Relaxed surfaces of MgSiN2 (P41212)

Miller indices refer to the conventional cell with roughly a = 5.2 Å, c = 6.5 Å. A slab's termination, or an adsorbate's site, needn't be the most stable one. Unless it was free, the lattice is the bulk crystal's, which may come from another functional.

A (100) slab (8 Mg, 16 N and 8 Si atoms), relaxed in r2SCAN+rVV10:
32
Lattice="5.1614 0 0 0 6.4853 0 0 0 23.0665" pbc="T T F"
N 3.647 1.817 7.236
Mg 1.684 1.692 7.361
N 3.344 4.69 7.823
N 0.758 3.443 7.915
Si 1.703 4.808 7.889
Mg 4.165 0.062 7.953
Si 4.165 3.158 8.067
N 1.078 6.345 8.169
N 4.067 3.012 9.844
Si 0.919 0.045 9.954
Mg 0.9 3.177 10.119
N 4.375 0.204 10.176
Mg 3.532 4.858 10.439
N 1.795 1.409 10.491
Si 3.515 1.618 10.649
N 1.472 5.059 10.662
N 3.689 1.817 12.405
Si 1.646 4.86 12.418
Mg 1.629 1.615 12.627
N 3.366 4.651 12.576
N 0.786 3.447 12.89
Mg 4.261 6.42 12.948
Si 4.243 3.288 13.112
N 1.094 6.255 13.222
N 4.084 3.102 14.898
Si 0.997 6.401 15
Mg 0.996 3.304 15.114
N 4.403 0.2 15.152
N 1.817 1.448 15.244
Si 3.458 1.566 15.178
Mg 3.478 4.935 15.706
N 1.515 5.06 15.83
